Relaxed surfaces of YScBi2O8 (P2/c)

Miller indices refer to the conventional cell with roughly a = 5.0 Å, b = 11.4 Å, c = 5.4 Å, beta = 93.3°. A slab's termination, or an adsorbate's site, needn't be the most stable one. Unless it was free, the lattice is the bulk crystal's, which may come from another functional.

A (111) slab (16 Bi, 64 O, 8 Sc and 8 Y atoms), relaxed in r2SCAN+rVV10:
96
Lattice="7.6476 0 0 3.6755 11.7106 0 0 0 29.5659" pbc="T T F"
O 4.492 5.895 7.988
O 10.124 10.54 8.143
O 4.534 7.219 8.186
Bi 4.452 11.563 8.444
O 8.376 7.526 8.64
O 6.265 1.543 8.801
O 3.038 0.317 8.966
Sc 8.688 11.622 9.012
Y 10.255 8.551 9.243
O 6.14 2.894 9.31
Bi 6.457 7.867 9.264
O 4.696 9.717 9.473
O 2.856 3.18 9.899
Y 4.639 4.622 10.035
Bi 8.62 4.876 9.983
O 6.477 5.933 10.085
O 8.633 9.863 10.141
O 2.894 6.013 10.338
O 0.736 0.711 10.422
Bi 2.755 1.358 10.841
O 4.879 0.704 10.978
Sc 6.687 1.933 11.113
O 6.307 8.515 11.17
O 8.053 3.403 11.349
O 3.183 8.457 11.364
O 5.114 3.265 11.714
Sc 4.729 9.851 11.722
O 6.413 11.144 11.941
O 8.598 5.907 12.064
Bi 8.431 10.462 12.079
O 4.753 5.889 12.32
Bi 2.839 6.724 12.422
O 10.534 10.917 12.356
Y 6.704 7 12.719
O 2.524 2.043 12.757
O 8.29 8.706 13.078
O 7.013 1.91 13.218
O 5.094 8.637 13.379
Y 8.628 3.595 13.488
Bi 4.799 3.971 13.572
O 2.906 4.767 13.757
O 6.711 4.76 13.86
O 8.399 11.486 13.923
Bi 6.819 0.198 14.289
O 2.568 7.352 14.349
O 4.894 11.292 14.346
Sc 2.928 0.853 14.426
O 4.452 2.324 14.693
O 7.167 7.203 14.873
Sc 8.691 8.675 15.14
O 1.404 2.175 15.217
O 10.401 9.946 15.22
Bi 4.801 9.329 15.277
O 6.896 9.752 15.643
O 4.908 4.767 15.706
O 8.713 4.761 15.809
Bi 6.82 5.556 15.994
Y 2.992 5.932 16.078
O 6.526 0.891 16.187
O 4.607 7.617 16.348
O 3.33 0.822 16.488
Y 4.916 2.527 16.847
O 9.096 7.484 16.809
Bi 1.133 2.803 17.144
O 6.867 3.639 17.246
O 4.761 10.321 17.21
O 3.022 3.621 17.502
Bi 6.864 10.775 17.487
O 8.882 10.094 17.625
Sc 10.566 11.387 17.844
O 6.505 6.262 17.852
O 0.789 1.07 18.202
O 3.567 6.124 18.217
O 5.313 1.012 18.396
Sc 4.933 7.594 18.453
O 6.741 8.824 18.588
Bi 8.865 8.169 18.725
O 3.236 8.816 19.144
O 8.726 3.514 19.228
O 6.662 11.375 19.425
O 5.142 3.594 19.481
Y 6.98 4.905 19.531
Bi 2.999 4.652 19.583
O 8.763 6.347 19.667
O 10.599 11.52 20.092
Y 1.365 0.977 20.323
Bi 5.162 1.661 20.302
O 5.48 6.633 20.256
O 8.582 9.211 20.6
Sc 6.608 9.616 20.554
O 5.355 7.984 20.765
O 3.244 2.001 20.925
Bi 3.195 9.675 21.121
O 7.085 2.308 21.38
O 5.171 10.698 21.423
O 7.127 3.633 21.578

A (12-1) slab (16 Bi, 64 O, 8 Sc and 8 Y atoms), relaxed in r2SCAN+rVV10 with the first 44 atoms held:
96
Lattice="7.1571 0 0 0.3169 13.5181 0 0 0 29.1891" pbc="T T F"
O 1.013 5.983 12.026
O 2.952 3.376 12.147
O 4.496 12.498 12.073
O 6.676 10.141 12.24
O 2.666 9.803 12.733
Bi 2.644 0.331 12.827
O 6.073 2.955 12.761
Y 0.934 3.881 12.945
Bi 6.381 7.187 12.894
Sc 4.671 10.508 12.854
Bi 4.513 4.172 13.144
Y 2.803 7.477 13.093
Sc 6.223 0.851 13.184
Bi 1.093 11.028 13.21
O 1.071 1.556 13.305
O 4.821 8.403 13.276
O 4.218 1.218 13.798
O 0.785 7.983 13.89
O 2.724 5.376 14.012
O 6.301 5.416 13.953
O 6.715 12.378 13.965
O 2.627 12.219 14.197
O 4.847 10.498 14.992
O 0.856 3.783 15.236
O 4.433 3.823 15.177
O 0.759 10.339 15.224
O 6.372 1.216 15.299
O 2.939 7.981 15.391
O 2.336 0.796 15.913
O 6.086 7.643 15.885
Bi 2.644 5.027 16.045
Sc 0.934 8.348 16.005
Bi 6.381 11.689 15.979
Y 4.354 1.722 16.096
Y 6.223 5.318 16.245
Bi 0.776 2.012 16.295
Sc 2.803 12.209 16.335
O 1.084 6.244 16.428
Bi 4.513 8.868 16.362
O 4.808 12.914 16.456
O 0.798 12.577 16.949
O 4.205 5.823 17.042
O 2.978 10.219 17.116
O 6.144 3.217 17.164
O 5.273 9.423 8.028
O 5.132 8.125 8.636
O 6.851 5.633 8.83
O 0.561 1.09 8.918
O 4.561 1.56 9.027
O 3.151 12.216 9.148
Bi 3.11 9.813 9.198
O 2.94 4.893 9.351
O 6.309 12.046 9.503
Y 4.84 6.238 9.743
Bi 6.459 2.356 9.833
O 1.206 10.608 9.774
Sc 1.154 12.673 9.817
Bi 1.277 5.955 9.973
Y 6.4 9.669 9.971
Bi 4.725 13.189 10.049
Sc 3.116 2.95 10.108
O 5.066 3.828 10.228
O 2.638 7.515 10.198
O 0.933 3.496 10.558
O 2.827 0.982 10.849
O 4.418 10.085 10.782
O 6.437 7.538 10.869
O 6.016 0.809 11.149
O 1.414 12.622 11.842
O 4.514 5.961 12.042
O 2.643 3.238 17.147
O 6.06 10.095 17.348
O 1.141 8.39 18.04
O 0.72 1.661 18.32
O 4.33 8.217 18.34
O 3.056 12.632 18.407
O 6.224 5.703 18.631
O 4.519 1.684 18.991
O 2.091 5.371 18.961
Sc 4.041 6.249 19.081
Bi 2.749 9.528 19.141
Bi 5.88 3.244 19.216
Y 1.074 13.048 19.219
Y 2.317 2.961 19.446
Bi 0.698 6.843 19.357
Sc 6.32 10.044 19.372
O 6.268 12.109 19.415
O 1.165 10.671 19.686
O 4.217 4.306 19.838
O 4.323 10.501 20.041
Bi 4.364 12.905 19.991
O 2.597 7.639 20.163
O 6.596 8.109 20.271
O 0.307 3.566 20.359
O 2.025 1.074 20.553
O 2.201 13.294 21.161

A (101) slab (12 Bi, 48 O, 6 Sc and 6 Y atoms), relaxed in r2SCAN+rVV10:
72
Lattice="7.6476 0 0 0 11.1514 0 0 0 24.7357" pbc="T T F"
O 0.367 2.567 7.445
O 0.671 1.114 7.502
O 4.33 5.874 7.542
Bi 3.007 1.114 7.738
O 0.952 5.624 7.817
O 0.981 8.316 7.792
O 4.917 2.765 7.869
O 4.959 0.072 8.027
Bi 2.575 6.85 8.113
Y 6.641 6.956 8.052
Sc 6.491 1.379 8.254
O 4.927 8.375 8.302
O 6.434 5.062 9.222
O 2.624 2.428 9.316
Bi 4.57 4.189 9.267
O 2.693 10.672 9.282
Y 0.855 3.931 9.378
O 2.88 5.285 9.713
Sc 1.043 9.353 9.71
Bi 4.718 9.895 9.654
O 2.639 7.996 9.769
O 6.913 10.672 9.812
O 6.936 2.322 9.953
O 7.132 7.87 9.952
O 4.703 0.481 11.05
O 4.472 3.237 11.078
Sc 2.986 1.734 11.298
O 0.914 5.826 11.326
O 1.413 3.154 11.441
O 4.647 8.815 11.434
Bi 6.755 0.965 11.478
O 5.039 5.922 11.521
O 1.235 0.494 11.715
Bi 6.82 6.864 11.69
Y 3.024 7.017 11.687
O 1.335 8.786 11.762
O 6.609 2.365 12.973
Y 4.92 4.135 13.049
Bi 1.124 4.287 13.046
O 6.709 10.657 13.021
O 2.906 5.229 13.215
O 3.297 2.337 13.301
O 6.532 7.997 13.294
Bi 1.189 10.186 13.258
O 7.03 5.326 13.409
Sc 4.958 9.418 13.437
O 3.472 7.914 13.658
O 3.241 10.67 13.685
O 0.812 3.281 14.784
O 1.008 8.83 14.783
O 1.031 0.479 14.924
Sc 6.901 1.798 15.026
O 5.305 3.155 14.967
O 5.064 5.866 15.023
Bi 3.226 1.256 15.082
Y 7.089 7.22 15.358
O 5.32 8.723 15.42
O 5.251 0.479 15.454
O 1.51 6.089 15.513
Bi 3.374 6.963 15.469
O 3.017 2.777 16.434
Sc 1.454 9.772 16.482
Bi 5.369 4.302 16.622
Y 1.303 4.195 16.684
O 2.985 11.079 16.708
O 6.963 2.835 16.944
O 6.992 5.528 16.919
O 3.027 8.386 16.867
Bi 4.937 10.038 16.997
O 3.614 5.277 17.194
O 7.273 10.038 17.234
O 7.577 8.584 17.291

A (010) slab (4 Bi, 16 O, 2 Sc and 2 Y atoms), relaxed in r2SCAN+rVV10 with the first 8 atoms held:
24
Lattice="5.1277 0 0 -0.354 5.3325 0 0 0 25.6044" pbc="T T F"
Bi 2.475 1.333 11.216
Y -0.266 3.999 11.568
O 1.157 0.419 12.436
O 3.793 2.248 12.436
O 1.026 3.026 13.283
O 3.57 4.972 13.283
Sc -0.089 1.333 13.933
Bi 2.298 3.999 14.563
O 1.221 2.759 7.608
O 3.376 5.239 7.608
Y -0.089 1.333 8.631
Bi 2.298 3.999 8.741
O 3.679 2.752 9.66
O 0.917 5.247 9.66
O 3.81 0.042 10.382
O 1.141 2.625 10.382
O 1.343 0.241 15.136
O 3.608 2.426 15.136
O 1.157 2.89 16.115
O 3.439 5.109 16.115
Bi 2.475 1.333 16.777
Sc -0.266 3.999 17.045
O 1.253 0.132 17.873
O 3.698 2.534 17.873

A (010) slab (4 Bi, 16 O, 2 Sc and 2 Y atoms), relaxed in r2SCAN+rVV10:
24
Lattice="5.1277 0 0 -0.354 5.3325 0 0 0 25.829" pbc="T T F"
O 1.295 2.741 7.693
O 3.302 5.258 7.693
Bi 2.475 1.333 8.461
Y -0.266 3.999 8.873
O 1.13 0.408 9.631
O 3.82 2.258 9.631
O 0.999 3.045 10.618
O 3.597 4.954 10.618
Sc -0.089 1.333 11.173
Bi 2.298 3.999 11.879
O 1.369 0.329 12.371
O 3.582 2.337 12.371
O 1.192 2.996 13.458
O 3.405 5.003 13.458
Bi 2.475 1.333 13.95
Sc -0.266 3.999 14.656
O 1.176 0.379 15.211
O 3.774 2.288 15.211
O 0.953 3.074 16.198
O 3.643 4.925 16.198
Y -0.089 1.333 16.956
Bi 2.298 3.999 17.368
O 1.472 0.075 18.136
O 3.479 2.592 18.136

A (010) slab (8 Bi, 32 O, 4 Sc and 4 Y atoms), relaxed in r2SCAN+rVV10 with the first 28 atoms held:
48
Lattice="5.1277 0 0 -0.354 5.3325 0 0 0 36.7558" pbc="T T F"
O 1.157 0.419 12.436
O 3.793 2.248 12.436
O 1.026 3.026 13.283
O 3.57 4.972 13.283
Sc -0.089 1.333 13.933
Bi 2.298 3.999 14.563
O 1.347 0.284 15.133
O 3.604 2.383 15.133
O 1.17 2.95 16.104
O 3.427 5.049 16.104
Bi 2.475 1.333 16.674
Sc -0.266 3.999 17.305
O 1.203 0.36 17.954
O 3.747 2.306 17.954
O 0.98 3.085 18.801
O 3.616 4.914 18.801
Y -0.089 1.333 19.669
Bi 2.298 3.999 20.021
O 3.642 2.689 20.883
O 0.955 5.309 20.883
O 3.819 0.023 21.506
O 1.132 2.643 21.506
Bi 2.475 1.333 22.367
Y -0.266 3.999 22.719
O 1.157 0.419 23.587
O 3.793 2.248 23.587
O 1.026 3.026 24.434
O 3.57 4.972 24.434
O 1.223 2.757 7.612
O 3.373 5.242 7.612
Y -0.089 1.333 8.638
Bi 2.298 3.999 8.743
O 3.683 2.761 9.666
O 0.914 5.238 9.666
O 3.808 0.05 10.387
O 1.143 2.616 10.387
Bi 2.475 1.333 11.236
Y -0.266 3.999 11.557
Sc -0.089 1.333 25.093
Bi 2.298 3.999 25.702
O 1.343 0.238 26.284
O 3.608 2.429 26.284
O 1.157 2.887 27.258
O 3.44 5.111 27.258
Bi 2.475 1.333 27.925
Sc -0.266 3.999 28.188
O 1.253 0.132 29.02
O 3.698 2.534 29.02

A (12-1) slab (24 Bi, 96 O, 12 Sc and 12 Y atoms), relaxed in r2SCAN+rVV10 with the first 48 atoms held:
144
Lattice="7.1571 0 0 0.3169 13.5181 0 0 0 35.4924" pbc="T T F"
O 4.847 10.498 14.992
O 0.856 3.783 15.236
O 4.433 3.823 15.177
O 0.759 10.339 15.224
O 6.372 1.216 15.299
O 2.939 7.981 15.391
O 2.336 0.796 15.913
O 6.086 7.643 15.885
Bi 2.644 5.027 16.045
Sc 0.934 8.348 16.005
Bi 6.381 11.689 15.979
Y 4.354 1.722 16.096
Y 6.223 5.318 16.245
Bi 0.776 2.012 16.295
Sc 2.803 12.209 16.335
O 1.084 6.244 16.428
Bi 4.513 8.868 16.362
O 4.808 12.914 16.456
O 0.798 12.577 16.949
O 4.205 5.823 17.042
O 2.564 3.257 17.105
O 2.978 10.219 17.116
O 6.144 3.217 17.164
O 6.047 10.059 17.349
O 1.11 8.339 18.144
O 0.696 1.664 18.329
O 4.276 1.623 18.388
O 4.179 8.179 18.376
O 6.359 5.822 18.543
O 2.952 12.575 18.45
O 2.349 5.484 19.036
Bi 2.644 9.53 19.131
O 6.073 12.154 19.064
Bi 6.064 2.868 19.197
Sc 4.354 6.189 19.157
Y 0.934 13.08 19.248
Y 2.486 3.158 19.396
Bi 4.513 13.371 19.447
Bi 0.776 6.709 19.513
Sc 6.223 10.05 19.487
O 4.504 4.084 19.58
O 1.071 10.755 19.608
O 4.218 10.417 20.101
O 0.468 3.664 20.194
O 2.407 1.057 20.315
O 5.984 1.097 20.256
O 6.398 8.059 20.268
O 2.31 7.9 20.5
O 5.259 9.414 8.005
O 5.081 8.109 8.609
O 6.93 5.658 8.776
O 0.544 1.015 8.96
O 4.568 1.525 9.081
Bi 3.078 9.767 9.167
O 3.138 12.172 9.188
O 3.001 4.871 9.319
O 6.273 12.016 9.57
Y 4.906 6.2 9.676
O 1.186 10.561 9.789
Bi 6.493 2.306 9.895
Y 6.368 9.664 9.932
Sc 1.14 12.622 9.864
Bi 1.332 5.889 9.965
Sc 3.179 2.919 10.129
O 5.141 3.824 10.146
Bi 4.69 13.174 10.098
O 2.623 7.495 10.272
O 1 3.464 10.541
O 6.526 7.531 10.796
O 4.366 9.981 10.783
O 2.812 0.95 10.917
O 5.996 0.772 11.214
O 4.563 6.003 11.943
O 1.398 12.557 11.883
O 1.084 5.9 12.008
O 3.105 3.386 12.115
O 4.419 12.433 12.096
O 6.616 10.071 12.259
O 6.134 2.997 12.741
Bi 6.385 7.266 12.812
O 2.582 9.753 12.759
Sc 4.567 10.437 12.806
Bi 2.629 0.262 12.914
Y 2.762 7.481 12.907
Y 1.036 3.849 12.952
Bi 4.604 4.283 13.151
Bi 1.024 10.966 13.228
Sc 6.211 0.849 13.256
O 1.088 1.551 13.307
O 4.761 8.357 13.29
O 4.216 1.188 13.826
O 6.268 5.483 13.914
O 0.803 7.928 13.875
O 2.771 5.391 13.989
O 6.729 12.386 13.984
O 2.59 12.172 14.228
O 4.567 6.226 21.264
O 0.428 6.012 21.508
O 4.387 13.007 21.503
O 6.354 10.47 21.617
O 0.889 12.915 21.579
O 2.624 3.692 21.666
O 5.752 3.329 22.186
Sc 0.629 4.031 22.237
O 2.396 10.041 22.202
Bi 2.237 0.597 22.342
Bi 6.134 7.432 22.264
Y 5.804 1.031 22.541
Bi 4.211 4.618 22.579
Y 4.396 10.917 22.585
Sc 2.59 7.961 22.687
O 4.575 8.645 22.733
Bi 0.772 11.132 22.681
O 0.706 1.883 22.752
O 0.541 8.327 23.233
O 3.735 1.494 23.377
O 2.739 5.965 23.397
O 2.594 12.395 23.549
O 6.073 12.498 23.484
O 5.759 5.842 23.609
O 0.844 4.108 24.278
O 4.028 3.93 24.575
O 2.791 8.417 24.709
O 0.631 10.868 24.697
O 5.84 1.416 24.951
O 4.534 10.903 25.22
O 1.699 1.056 25.347
Sc 3.661 1.961 25.363
Bi 2.467 5.224 25.395
Bi 5.826 12.509 25.528
Bi 0.347 2.574 25.597
Sc 6.017 5.776 25.629
Y 0.789 8.734 25.56
O 5.971 7.837 25.704
Y 2.251 12.198 25.817
O 0.884 6.382 25.923
O 3.84 0.009 26.174
O 4.019 6.226 26.304
Bi 4.079 8.631 26.325
O 2.273 3.356 26.411
O 6.296 3.865 26.532
O 7.384 12.74 26.717
O 2.076 10.289 26.884
O 1.898 8.984 27.487

A (111) slab (24 Bi, 96 O, 12 Sc and 12 Y atoms), relaxed in r2SCAN+rVV10 with the first 48 atoms held:
144
Lattice="7.6476 0 0 3.6755 11.7106 0 0 0 36.3754" pbc="T T F"
O 7.11 7.25 14.865
O 1.448 2.147 15.106
Sc 8.641 8.741 15.119
O 10.401 9.96 15.249
Bi 4.817 9.341 15.312
O 4.926 4.788 15.727
O 8.679 4.786 15.731
O 6.88 9.808 15.723
Bi 6.803 5.608 15.992
Y 2.979 5.943 16.1
O 6.569 0.922 16.154
O 4.583 7.638 16.43
O 3.361 0.798 16.541
O 9.022 7.514 16.817
Y 4.965 2.493 16.871
Bi 1.141 2.828 16.978
O 3.018 3.648 17.244
O 6.912 3.649 17.239
O 4.74 10.338 17.248
O 8.866 10.186 17.721
Bi 6.803 10.805 17.659
O 6.496 6.289 17.864
Sc 10.627 11.406 17.851
O 0.834 1.185 18.105
O 3.434 6.158 18.27
O 5.42 1.055 18.511
Sc 4.965 7.649 18.524
Bi 8.789 8.249 18.717
O 6.726 8.868 18.654
O 1.251 3.696 19.132
O 5.004 3.695 19.136
O 3.205 8.716 19.127
Bi 3.127 4.516 19.397
Y 6.951 4.851 19.505
O 6.569 11.541 19.558
O 8.555 6.546 19.835
O 11.008 11.417 19.946
O 5.347 6.422 20.222
Y 1.29 1.401 20.276
Bi 5.113 1.736 20.383
O 3.237 2.558 20.644
O 6.99 2.556 20.648
O 8.712 9.246 20.653
O 5.191 9.095 21.126
Bi 3.127 9.714 21.063
O 2.82 5.197 21.269
Sc 6.951 10.314 21.256
O 4.806 0.094 21.51
O 4.52 5.899 7.998
O 4.555 7.225 8.201
O 10.138 10.543 8.155
Bi 4.47 11.554 8.446
O 8.378 7.526 8.641
O 6.26 1.563 8.804
O 3.049 0.326 8.966
Sc 8.699 11.629 9.011
O 6.12 2.918 9.3
Bi 6.464 7.886 9.277
Y 10.265 8.543 9.253
O 4.712 9.711 9.476
O 2.866 3.198 9.894
Bi 8.628 4.894 9.959
Y 4.637 4.647 10.051
O 6.492 5.955 10.117
O 8.622 9.854 10.129
O 2.881 6.042 10.333
O 0.741 0.712 10.415
Bi 2.761 1.37 10.836
O 4.89 0.699 10.975
Sc 6.685 1.945 11.089
O 6.299 8.521 11.187
O 8.065 3.404 11.311
O 3.182 8.466 11.375
O 5.12 3.273 11.713
Sc 4.734 9.854 11.753
O 6.42 11.145 11.937
O 8.608 5.89 12.084
Bi 8.432 10.462 12.064
O 4.733 5.889 12.312
Bi 2.834 6.738 12.444
O 10.537 10.908 12.351
Y 6.694 6.986 12.705
O 2.56 2.04 12.752
O 8.28 8.705 13.069
O 7.017 1.909 13.19
Y 8.631 3.609 13.433
O 5.077 8.627 13.408
Bi 4.798 3.953 13.582
O 2.919 4.764 13.789
O 6.699 4.766 13.847
O 8.414 11.44 13.935
Bi 6.833 0.198 14.273
O 4.903 11.278 14.333
O 2.537 7.358 14.371
Sc 2.963 0.82 14.452
O 4.483 2.301 14.704
O 7.433 5.043 21.672
Sc 8.954 6.524 21.923
O 3.041 7.776 22.042
O 5.407 11.697 22.004
Bi 5.083 7.146 22.103
O 7.178 7.615 22.44
O 5.217 2.578 22.528
O 1.35 2.58 22.587
Bi 7.118 3.391 22.793
Y 3.285 3.735 22.942
O 10.515 10.427 22.967
O 4.899 5.435 23.186
O 7.312 10.349 23.307
O 1.709 5.304 23.624
Y 5.223 0.358 23.671
Bi 1.434 0.606 23.932
O 5.055 8.146 24.024
O 7.183 1.454 24.063
O 3.308 1.454 24.291
Bi 7.16 8.592 24.312
O 9.172 7.91 24.439
Sc 3.21 9.201 24.622
O 6.796 4.071 24.662
O 4.762 10.589 25
O 3.852 3.94 25.064
O 9.293 10.534 25.188
Sc 5.231 5.398 25.286
O 7.026 6.645 25.4
Bi 9.155 5.974 25.54
O 1.388 1.302 26.043
O 3.527 6.632 25.961
O 6.97 9.201 26.246
O 5.424 1.389 26.258
Y 7.28 2.696 26.324
Bi 3.288 2.45 26.417
O 1.403 4.146 26.481
O 3.232 9.344 26.899
O 5.797 4.426 27.075
Y 5.327 10.512 27.122
Bi 9.127 11.168 27.099
O 8.867 7.018 27.409
Sc 6.893 7.426 27.365
O 5.656 5.781 27.572
O 7.214 11.529 27.734
Bi 3.474 7.501 27.93
O 7.361 0.119 28.175
O 5.453 8.511 28.22
O 7.397 1.445 28.378
